Relaxed surfaces of CdGeP2 (I-42d)

Miller indices refer to the conventional cell with roughly a = 5.7 Å, c = 10.8 Å. A slab's termination, or an adsorbate's site, needn't be the most stable one. Unless it was free, the lattice is the bulk crystal's, which may come from another functional.

A (110) slab (6 Cd, 6 Ge and 12 P atoms), relaxed in r2SCAN+rVV10:
24
Lattice="6.7505 0 0 -1.8695 6.4865 0 0 0 24.7962" pbc="T T F"
P -0.899 5.583 6.838
P 3.554 2.669 7.339
Cd 3.121 0.129 7.685
Ge 5.649 3.586 7.764
P 0.272 2.432 9.189
Cd -1.783 6.351 9.184
Ge 2.486 3.187 9.337
P 2.58 5.508 9.551
P 3.488 2.264 11.253
Cd -0.886 3.171 11.391
P -0.649 5.728 11.438
Ge 1.579 6.422 11.445
Cd 2.489 3.171 13.405
P 2.726 5.728 13.358
Ge -1.796 6.422 13.351
P 0.113 2.264 13.543
P -0.795 5.508 15.246
Ge -0.889 3.187 15.459
P 3.647 2.432 15.607
Cd 1.592 6.351 15.613
Ge 2.273 3.586 17.032
Cd 6.496 0.129 17.112
P 0.179 2.669 17.457
P 2.476 5.583 17.958

A (102) slab (12 Cd, 12 Ge and 24 P atoms), relaxed in r2SCAN+rVV10:
48
Lattice="5.7402 0 0 0 15.7537 0 0 0 24.4675" pbc="T T F"
P 4.297 2.198 6.865
P 4.548 5.877 7.096
P 3.939 13.724 7.063
P 4.21 9.552 7.363
Cd 5.354 15.74 7.621
Cd 5.441 11.813 7.69
Ge 5.409 3.857 7.782
Ge 5.493 7.769 7.943
Cd 3.025 1.795 9.128
Ge 3.01 13.647 9.143
Cd 2.947 5.743 9.168
P 1.353 3.773 9.342
P 1.556 7.851 9.28
Ge 2.923 9.763 9.301
P 1.68 11.704 9.265
P 1.527 15.475 9.33
P 4.361 13.684 11.089
P 4.592 1.708 11.192
Ge 0.109 15.48 11.208
Ge 0.11 3.67 11.323
P 4.395 5.495 11.301
P 4.19 9.621 11.265
Cd 0.097 11.596 11.278
Cd 0.045 7.634 11.383
Cd 2.915 1.6 13.085
Ge 2.98 5.565 13.144
P 1.525 3.74 13.167
Cd 2.967 13.392 13.189
P 1.32 15.367 13.202
P 1.722 7.526 13.275
Ge 2.979 9.508 13.259
P 1.491 11.304 13.379
P 4.223 5.462 15.125
P 4.397 9.514 15.137
P 4.426 1.384 15.188
P 4.55 13.284 15.203
Ge 0.053 15.225 15.166
Cd 0.077 3.491 15.3
Cd 0.155 7.44 15.34
Ge 0.14 11.341 15.324
Ge 2.623 1.465 16.525
Ge 2.538 5.378 16.685
Cd 2.484 9.248 16.846
Cd 2.571 13.175 16.778
P 1.339 15.436 17.104
P 1.678 3.357 17.372
P 1.069 11.264 17.405
P 1.427 7.036 17.603

A (211) slab (10 Cd, 10 Ge and 20 P atoms), relaxed in r2SCAN+rVV10 with the first 14 atoms held:
40
Lattice="6.7505 0 0 -0.571 10.5424 0 0 0 26.3891" pbc="T T F"
P 1.931 2.33 11.165
Ge 2.804 8.198 11.56
P 0.587 8.899 11.707
Ge 1.87 4.424 12.185
P 6.403 5.021 12.58
Cd 0.935 0.649 12.809
P 5.307 1.445 13.287
Cd 6.18 7.417 13.433
P 3.801 8.316 13.663
Ge 5.245 3.642 14.058
P 3.028 4.343 14.204
Ge 3.739 10.41 14.682
P 2.093 0.465 15.077
Cd 2.804 6.636 15.306
Ge 4.397 3.849 7.319
P 2.083 3.597 7.461
P 0.699 0.123 8.077
P 6.074 7.015 8.35
Cd 2.423 9.993 8.482
Cd 1.471 5.794 8.615
Ge 0.927 2.304 9.018
P 5.423 2.914 9.201
Ge -0.479 8.913 9.591
Cd 5.352 5.346 10.19
P 4.089 9.595 10.211
P 2.904 5.999 10.785
Cd 4.318 1.514 10.942
P 0.439 7.444 15.623
Cd 1.945 2.847 16.005
P 6.31 3.784 16.182
Ge 0.397 9.494 16.633
P 4.918 10.458 16.764
Ge 6.288 5.936 17.068
Cd 4.767 2.334 17.534
P 4.143 6.602 17.553
Cd 3.387 8.968 18.05
Ge 2.65 5.162 18.387
P 2.577 2.959 18.602
P 1.032 8.725 18.872
P 0.795 6.493 19.015

A (001) slab (12 Cd, 12 Ge and 24 P atoms), relaxed in r2SCAN+rVV10:
48
Lattice="5.7402 0 0 0 11.4803 0 0 0 30.562" pbc="T T F"
P 3.786 2.27 7.064
P 1.978 3.574 7.084
Ge 0.003 2.913 8.452
Cd 3.175 0.448 8.673
Cd 2.556 5.419 8.685
Ge 4.999 8.025 8.758
P 4.584 10.086 9.719
P 1.169 1.431 9.884
P 4.583 4.381 9.895
P 1.206 7.231 9.874
Cd 2.908 2.874 11.177
Cd 2.92 8.643 11.153
Ge 0.046 11.437 11.246
Ge 0.065 5.752 11.285
P 4.334 1.227 12.56
P 1.493 4.479 12.603
P 4.339 7.02 12.577
P 1.495 10.197 12.585
Ge 2.909 0 13.937
Cd 0.03 2.85 13.91
Ge 2.923 5.745 13.931
Cd 0.041 8.607 13.952
P 1.653 1.435 15.281
P 4.167 4.296 15.271
P 1.676 7.175 15.281
P 4.167 10.054 15.291
Ge 2.909 2.87 16.625
Cd 0.041 5.744 16.61
Ge 2.923 8.605 16.631
Cd 0.03 0.02 16.652
P 4.334 1.643 18.001
P 1.495 4.154 17.977
P 4.339 7.331 17.985
P 1.493 9.871 17.959
Ge 0.046 2.913 19.316
Ge 0.065 8.599 19.277
Cd 2.92 5.707 19.409
Cd 2.908 11.477 19.385
P 1.169 1.439 20.678
P 1.206 7.119 20.688
P 4.583 9.969 20.667
P 4.584 4.264 20.843
Ge 4.999 6.325 21.804
Cd 3.175 2.422 21.889
Cd 2.556 8.931 21.877
Ge 0.003 11.437 22.11
P 3.786 0.6 23.498
P 1.978 10.776 23.478

A (110) slab (10 Cd, 10 Ge and 20 P atoms), relaxed in r2SCAN+rVV10 with the first 16 atoms held:
40
Lattice="6.7505 0 0 -1.8695 6.4865 0 0 0 32.914" pbc="T T F"
P 2.664 5.783 13.278
Ge 0 0 13.413
Cd 2.44 3.243 13.413
P 0.062 2.325 13.547
P -0.873 5.568 15.308
Cd 3.375 0 15.442
Ge -0.935 3.243 15.442
P 3.599 2.54 15.577
P 0.224 2.54 17.337
Cd 0 0 17.472
Ge 2.44 3.243 17.472
P 2.502 5.568 17.606
P 3.437 2.325 19.367
Ge 3.375 0 19.501
Cd -0.935 3.243 19.501
P -0.711 5.783 19.636
P -0.988 5.659 6.85
P 3.475 2.752 7.324
Cd 3.037 0.216 7.666
Ge 5.57 3.658 7.767
P 0.197 2.505 9.194
Cd -1.851 6.421 9.214
Ge 2.41 3.266 9.325
P 2.5 5.589 9.516
P 3.413 2.348 11.24
Ge 3.371 0.024 11.402
Cd 5.796 3.244 11.398
P -0.722 5.801 11.483
P 2.654 5.801 21.431
Ge -0.004 0.024 21.512
Cd 2.42 3.244 21.516
P 0.038 2.348 21.674
P -0.875 5.589 23.398
Ge 5.785 3.266 23.589
P 3.572 2.505 23.719
Cd 1.524 6.421 23.7
Ge 2.195 3.658 25.147
Cd 6.412 0.216 25.248
P 0.1 2.752 25.59
P 2.387 5.659 26.064
